Relaxed structures from a DFT study of an O vacancy holding one H in amorphous InGaZnO4 of low density (4.75 g/cm³)

They can include metastable forms and reference structures, such as a clean host or a free molecule. Learned potentials proposed many of the starting structures, and made any amorphous part.

A periodic cell (Ga24HIn24O95Zn24, charge +1), relaxed in HSE06:
168
Lattice="13.9141 0 0 0 13.9141 0 0 0 13.9141" pbc="T T T"
In 11.081 0.359 0.027
O 11.97 2.188 0.143
O 6.349 9.102 0.148
Zn 7.742 13.761 0.112
O 11.001 8.696 0.203
O 3.562 5.848 0.263
Zn 2.276 9.853 0.302
In 11.052 10.803 0.282
Zn 4.798 1.44 0.368
O 6.818 1.556 0.545
In 7.256 7.209 0.516
O 6.67 12.272 0.605
O 4.088 13.572 0.596
In 13.244 8.439 0.831
O 0.278 5.638 0.934
O 1.389 8.281 0.929
O 9.226 11.321 1.121
Zn 9.344 4.875 1.309
O 12.878 10.498 1.264
Zn 2.115 6.504 1.416
O 11.27 4.36 1.469
O 4.826 3.199 1.553
O 8.942 6.706 1.694
Ga 5.208 12.617 1.662
Zn 5.418 9.091 1.821
Zn 10.374 7.938 1.982
O 11.12 0.382 2.105
Zn 6.644 2.706 2.11
O 2.081 10.929 2.093
Zn 12.727 5.526 2.167
In 11.572 2.439 2.39
O 6.253 7.343 2.396
O 12.233 7.473 2.39
O 8.003 4.173 2.525
O 4.987 10.963 2.694
O 3.851 8.506 2.772
In 0.178 11.216 2.796
Ga 9.123 10.986 2.876
Zn 4.051 4.108 3.042
O 2.842 5.699 3.088
Zn 7.519 6.049 3.187
O 9.735 9.331 3.231
Ga 3.258 10.165 3.278
O 5.633 13.432 3.291
O 13.312 2.462 3.467
H 10.619 11.89 3.5
O 13.391 13.013 3.485
Ga 11.539 13.217 3.53
O 6.997 2.056 3.917
O 10.113 2.604 3.935
In 4.677 6.997 3.945
Ga 8.402 3.262 4.096
O 12.506 5.266 4.056
O 7.873 11.514 4.052
Ga 6.057 11.809 4.057
O 5.603 5.141 4.168
Zn 12.608 7.187 4.399
O 3.92 2.864 4.573
O 0.703 7.313 4.615
O 13.834 10.197 4.558
Ga 1.824 5.857 4.653
O 8.452 6.774 4.684
In 13.644 0.877 4.841
In 5.311 1.254 4.779
Ga 13.255 3.831 4.816
O 2.758 9.849 4.983
O 11.669 0.212 5.106
In 9.493 8.438 5.083
O 1.085 4.29 5.192
Ga 1.149 8.979 5.205
O 11.419 8.043 5.623
O 5.493 11.083 5.625
O 8.247 4.178 5.65
O 3.362 6.184 5.654
O 1.446 1.134 5.785
In 10.721 1.924 5.825
Zn 2.223 2.842 5.821
O 5.736 7.512 5.839
O 4.326 13.719 5.805
In 4.673 4.392 5.948
Zn 8.313 11.474 6.043
O 12.582 2.689 6.082
Zn 13.855 11.412 6.165
In 7.367 6.109 6.265
O 8.169 9.502 6.292
O 1.583 12.191 6.529
In 5.973 9.365 6.74
O 5.748 2.059 6.814
O 9.792 12.338 6.841
Ga 5.333 12.584 6.819
Zn 2.566 13.817 6.771
O 9.078 1.548 6.917
O 7.112 12.854 6.893
O 1.112 9.104 7.042
Zn 3.941 7.241 7.143
In 7.525 2.996 7.15
Zn 11.985 8.955 7.153
O 12.477 10.833 7.231
O 3.343 3.494 7.289
In 2.717 10.638 7.278
O 6.114 4.856 7.412
O 4.065 9.107 7.59
O 8.545 6.797 7.89
In 8.691 13.712 7.979
Ga 4.375 2.239 8.121
O 4.163 11.971 8.071
Zn 8.531 8.758 8.211
In 10.956 11.536 8.344
O 3.441 0.729 8.49
O 10.31 9.394 8.455
O 8.58 3.743 8.727
O 6.794 9.524 8.675
Ga 0.65 9.09 8.824
O 4.096 6.619 8.928
O 12.852 8.473 8.916
Ga 8.588 5.531 9.2
O 1.539 10.687 9.216
O 9.938 12.914 9.532
O 7.803 0.767 9.627
O 5.192 2.998 9.63
In 5.239 5.139 9.645
O 6.112 12.256 9.801
In 4.183 13.243 9.791
Zn 3.62 8.146 9.923
Ga 11.459 9.116 9.923
Ga 5.907 10.446 9.959
Zn 8.16 2.557 10.095
O 1.589 8.095 10.051
O 7.1 5.738 10.284
O 11.539 10.862 10.397
O 4.14 9.991 10.474
O 9.713 5.265 10.653
Ga 2.406 10.734 10.824
Ga 7.061 13.467 10.794
O 5.468 0.448 11.226
O 10.917 7.903 11.159
Ga 5.471 2.3 11.33
Zn 11.276 6.033 11.297
O 2.986 12.444 11.292
In 10.078 12.027 11.367
O 4.484 5.075 11.632
O 7.236 3.014 11.704
O 6.435 10.073 11.699
Ga 1.049 8.144 11.807
O 3.971 7.939 12.013
In 8.084 5.271 12.059
O 1.529 6.308 12.137
O 8.086 12.608 12.056
O 1.566 9.866 12.25
Ga 3.36 6.271 12.405
O 12.349 4.988 12.507
Ga 4.921 9.407 12.527
O 9.472 10.239 12.515
Ga 9.923 8.434 12.601
O 13.379 7.704 12.725
O 4.448 2.567 12.786
O 8.571 7.259 12.785
Zn 3.689 12.455 13.04
O 11.32 12.49 13.019
Ga 13.896 5.909 13.094
Zn 8.202 2.47 13.339
In 7.576 10.826 13.3
O 9.224 0.858 13.402
O 9.482 4.042 13.371
Ga 11.35 3.827 13.562
O 3.985 10.59 13.607
In 4.939 4.378 13.684
O 6.809 5.294 13.725

A periodic cell (Ga24HIn24O95Zn24, charge +1), relaxed in r2SCAN:
168
Lattice="13.9141 0 0 0 13.9141 0 0 0 13.9141" pbc="T T T"
O 12.041 2.256 0.029
O 6.225 8.918 0.087
Zn 4.81 1.411 0.324
O 3.65 5.852 0.296
O 11.073 8.727 0.329
Zn 2.294 9.857 0.321
O 6.839 1.553 0.468
In 11.18 10.877 0.534
In 7.366 7.239 0.561
O 4.098 13.567 0.609
O 6.721 12.338 0.666
In 13.3 8.365 0.844
O 0.294 5.663 0.94
O 1.465 8.242 0.91
O 13.139 10.446 1.13
Zn 9.332 4.822 1.279
O 11.281 4.401 1.428
Zn 2.169 6.498 1.418
O 4.873 3.166 1.551
Zn 5.301 9.228 1.689
Ga 5.235 12.654 1.701
O 8.925 6.606 1.797
O 11.029 0.535 1.978
Zn 10.394 7.853 2.035
Zn 6.669 2.583 2.101
O 2.158 10.9 2.119
Zn 12.768 5.496 2.192
In 11.599 2.494 2.341
O 12.26 7.43 2.447
O 10.596 11.712 2.416
O 8.026 4.054 2.497
Ga 8.87 10.798 2.469
O 6.485 7.671 2.628
O 3.879 8.465 2.726
O 4.99 10.958 2.692
In 0.227 11.184 2.776
Zn 4.068 4.127 2.986
O 2.834 5.681 3.103
H 7.224 8.052 3.139
O 9.505 9.179 3.138
O 13.391 13.042 3.171
Ga 11.501 13.134 3.177
Zn 7.495 5.789 3.299
Ga 3.284 10.123 3.322
O 13.37 2.43 3.37
O 5.641 13.407 3.352
O 7.043 1.975 3.908
O 10.168 2.597 3.95
O 7.901 11.415 3.966
Ga 8.447 3.171 4.097
O 5.616 5.227 4.067
O 12.511 5.177 4.075
In 4.605 7.063 4.057
Ga 6.113 11.751 4.061
Zn 12.582 7.104 4.443
O 3.971 2.868 4.517
O 13.881 10.202 4.571
In 13.631 0.736 4.658
Ga 1.797 5.788 4.669
O 8.314 6.867 4.66
O 0.678 7.251 4.663
In 5.333 1.208 4.774
Ga 13.258 3.699 4.796
O 11.622 13.892 4.86
O 2.823 9.674 5.015
In 9.483 8.487 5.07
O 1.079 4.209 5.199
Ga 1.136 8.93 5.219
O 1.448 1.045 5.632
O 8.153 4.208 5.567
O 11.406 8.024 5.636
O 5.409 11.037 5.598
In 10.724 1.636 5.733
Zn 2.244 2.742 5.736
O 3.355 6.136 5.672
O 4.284 13.729 5.827
In 4.702 4.342 5.92
O 5.689 7.533 5.905
Zn 8.408 11.504 5.896
O 12.605 2.431 5.969
Zn 13.862 11.364 6.232
In 7.359 6.153 6.304
O 8.167 9.543 6.324
O 1.606 12.15 6.489
O 7.092 12.844 6.742
Zn 2.53 13.81 6.748
O 5.766 2.073 6.787
In 5.967 9.4 6.807
O 9.794 12.409 6.813
Ga 5.307 12.558 6.777
O 9.06 1.512 6.876
In 7.563 3.007 7.13
O 1.071 9.134 7.054
O 3.328 3.423 7.223
Zn 3.953 7.191 7.172
Zn 11.975 8.947 7.166
O 12.422 10.838 7.224
In 2.736 10.607 7.287
O 6.106 4.862 7.409
O 4.049 9.053 7.695
O 8.588 6.827 7.88
In 8.577 13.685 7.967
Ga 4.375 2.205 8.095
O 4.21 11.915 8.083
Zn 8.55 8.788 8.224
In 10.883 11.538 8.352
O 3.439 0.694 8.476
O 10.326 9.391 8.479
O 8.605 3.778 8.715
O 6.81 9.486 8.737
O 12.86 8.491 8.933
Ga 0.663 9.095 8.856
O 4.074 6.571 8.951
Ga 8.639 5.57 9.201
O 1.574 10.696 9.231
O 7.768 0.826 9.607
O 5.193 2.979 9.605
In 5.282 5.127 9.646
O 9.685 12.759 9.567
O 6.203 12.276 9.75
In 4.236 13.227 9.786
Zn 3.656 8.176 9.864
Ga 11.495 9.171 9.955
Ga 5.992 10.476 10.021
Zn 8.127 2.61 10.085
O 1.628 8.094 10.051
O 7.138 5.793 10.275
O 11.559 10.929 10.397
O 4.208 10.005 10.518
O 9.762 5.328 10.65
Ga 2.45 10.737 10.839
Ga 7.122 13.475 10.799
O 5.5 0.435 11.241
O 10.953 7.994 11.22
Ga 5.467 2.294 11.316
Zn 11.303 6.133 11.324
O 3.052 12.435 11.316
In 10.054 11.989 11.449
O 7.206 3.085 11.688
O 4.574 5.071 11.656
Ga 1.139 8.13 11.828
O 6.486 10.105 11.769
O 3.924 7.932 11.966
In 8.119 5.328 12.062
O 1.586 6.272 12.147
O 8.047 12.594 12.12
O 1.627 9.869 12.269
Ga 3.418 6.25 12.422
O 12.373 5.038 12.472
Ga 4.918 9.376 12.481
O 13.432 7.698 12.701
Ga 10.022 8.507 12.713
O 9.538 10.3 12.711
O 4.438 2.56 12.774
O 8.694 7.282 12.85
Ga 0.021 5.904 13.082
Zn 3.758 12.413 13.063
O 11.271 12.488 13.114
O 9.228 0.911 13.176
Zn 8.211 2.513 13.292
O 9.491 4.068 13.331
Ga 11.37 3.876 13.506
In 7.574 10.731 13.489
In 5.018 4.355 13.687
O 4.048 10.553 13.659
In 11.083 0.462 13.825
O 6.87 5.333 13.782
Zn 7.744 13.783 13.84

A periodic cell (Ga24HIn24O95Zn24, charge +1), relaxed in HSE06:
168
Lattice="13.9141 0 0 0 13.9141 0 0 0 13.9141" pbc="T T T"
O 6.232 8.918 0.09
Zn 4.797 1.425 0.323
O 3.617 5.822 0.287
O 11.059 8.777 0.316
Zn 2.28 9.832 0.323
O 6.831 1.551 0.469
In 7.377 7.237 0.53
In 11.182 10.897 0.559
O 4.097 13.569 0.609
O 6.709 12.325 0.653
In 13.292 8.388 0.849
O 0.289 5.61 0.931
O 1.443 8.227 0.939
O 13.133 10.455 1.158
Zn 9.344 4.817 1.28
O 11.285 4.361 1.421
Zn 2.136 6.458 1.418
O 4.87 3.187 1.543
Zn 5.371 9.228 1.733
Ga 5.237 12.66 1.697
O 8.932 6.608 1.763
O 11.092 0.527 1.963
Zn 10.382 7.879 2.015
Zn 6.663 2.594 2.094
O 2.157 10.887 2.123
Zn 12.751 5.494 2.181
In 11.612 2.48 2.341
O 12.251 7.43 2.419
O 10.619 11.72 2.445
O 8.03 4.059 2.497
Ga 8.881 10.818 2.472
O 6.539 7.676 2.608
O 4.998 10.968 2.695
O 3.933 8.467 2.754
In 0.244 11.194 2.784
Zn 4.059 4.131 2.99
O 2.82 5.684 3.118
H 7.295 8.062 3.081
O 9.475 9.18 3.138
O 13.416 13.042 3.204
Ga 11.529 13.141 3.19
Zn 7.495 5.8 3.291
Ga 3.299 10.119 3.313
O 5.635 13.415 3.345
O 13.366 2.444 3.383
O 7.032 1.98 3.904
O 10.162 2.574 3.934
O 7.908 11.443 3.964
Ga 8.447 3.162 4.085
O 5.608 5.242 4.066
O 12.511 5.188 4.071
In 4.61 7.063 4.08
Ga 6.121 11.77 4.056
Zn 12.58 7.113 4.437
O 3.98 2.879 4.529
O 13.891 10.213 4.569
In 13.641 0.761 4.659
Ga 1.797 5.804 4.684
O 8.337 6.84 4.67
O 0.678 7.264 4.684
In 5.332 1.224 4.78
Ga 13.256 3.722 4.805
O 11.643 0.011 4.86
O 2.817 9.691 4.997
In 9.47 8.479 5.058
O 1.072 4.229 5.213
Ga 1.145 8.945 5.221
O 1.443 1.054 5.64
O 8.163 4.19 5.56
O 11.39 8.04 5.621
O 5.452 11.056 5.603
In 10.734 1.657 5.728
O 3.362 6.146 5.678
Zn 2.231 2.759 5.755
O 4.309 13.738 5.83
In 4.698 4.353 5.921
O 5.709 7.539 5.902
Zn 8.401 11.508 5.909
O 12.595 2.463 5.975
Zn 13.862 11.358 6.236
In 7.365 6.142 6.299
O 8.173 9.534 6.315
O 1.604 12.146 6.521
Zn 2.538 13.804 6.741
O 5.775 2.076 6.795
In 5.975 9.406 6.795
O 9.803 12.388 6.835
Ga 5.323 12.567 6.788
O 7.107 12.842 6.795
O 9.085 1.512 6.879
In 7.572 2.996 7.11
O 1.084 9.138 7.055
O 3.339 3.43 7.224
Zn 3.967 7.209 7.18
Zn 11.95 8.95 7.168
O 12.427 10.834 7.242
In 2.733 10.616 7.315
O 6.107 4.865 7.381
O 4.063 9.079 7.653
O 8.569 6.812 7.886
In 8.621 13.686 7.972
Ga 4.381 2.215 8.098
O 4.197 11.944 8.075
Zn 8.543 8.78 8.219
In 10.905 11.539 8.367
O 3.448 0.707 8.483
O 10.317 9.397 8.491
O 8.584 3.762 8.704
O 6.804 9.503 8.725
Ga 0.654 9.082 8.848
O 12.852 8.483 8.928
O 4.093 6.58 8.954
Ga 8.619 5.547 9.194
O 1.566 10.673 9.242
O 7.779 0.794 9.603
O 5.181 2.998 9.608
O 9.758 12.795 9.574
In 5.269 5.13 9.664
O 6.156 12.258 9.783
In 4.213 13.232 9.789
Zn 3.628 8.144 9.91
Ga 11.491 9.163 9.953
Ga 5.965 10.456 10.022
Zn 8.144 2.577 10.076
O 1.597 8.075 10.054
O 7.13 5.765 10.281
O 11.557 10.914 10.405
O 4.185 9.981 10.513
O 9.749 5.314 10.636
Ga 2.44 10.726 10.848
Ga 7.097 13.465 10.791
O 5.489 0.449 11.213
O 10.97 7.985 11.224
Ga 5.469 2.299 11.309
Zn 11.297 6.114 11.293
O 3.037 12.427 11.31
In 10.057 11.985 11.444
O 7.216 3.064 11.674
O 4.543 5.074 11.654
Ga 1.103 8.121 11.825
O 6.46 10.097 11.771
O 3.921 7.92 11.99
In 8.127 5.324 12.056
O 1.561 6.27 12.145
O 8.049 12.605 12.104
O 1.605 9.85 12.264
Ga 3.387 6.242 12.426
O 12.363 5.03 12.466
Ga 4.911 9.365 12.503
O 13.423 7.689 12.734
Ga 10.02 8.521 12.695
O 9.498 10.292 12.653
O 4.449 2.573 12.768
O 8.709 7.276 12.836
Ga 0.005 5.89 13.088
Zn 3.727 12.408 13.071
O 11.257 12.478 13.122
O 9.241 0.902 13.228
Zn 8.21 2.495 13.28
O 9.492 4.062 13.328
Ga 11.369 3.856 13.493
In 7.571 10.741 13.461
O 4.019 10.546 13.643
In 5.006 4.364 13.677
O 6.851 5.349 13.747
In 11.104 0.456 13.816
O 12.053 2.241 13.905
Zn 7.744 13.778 13.857
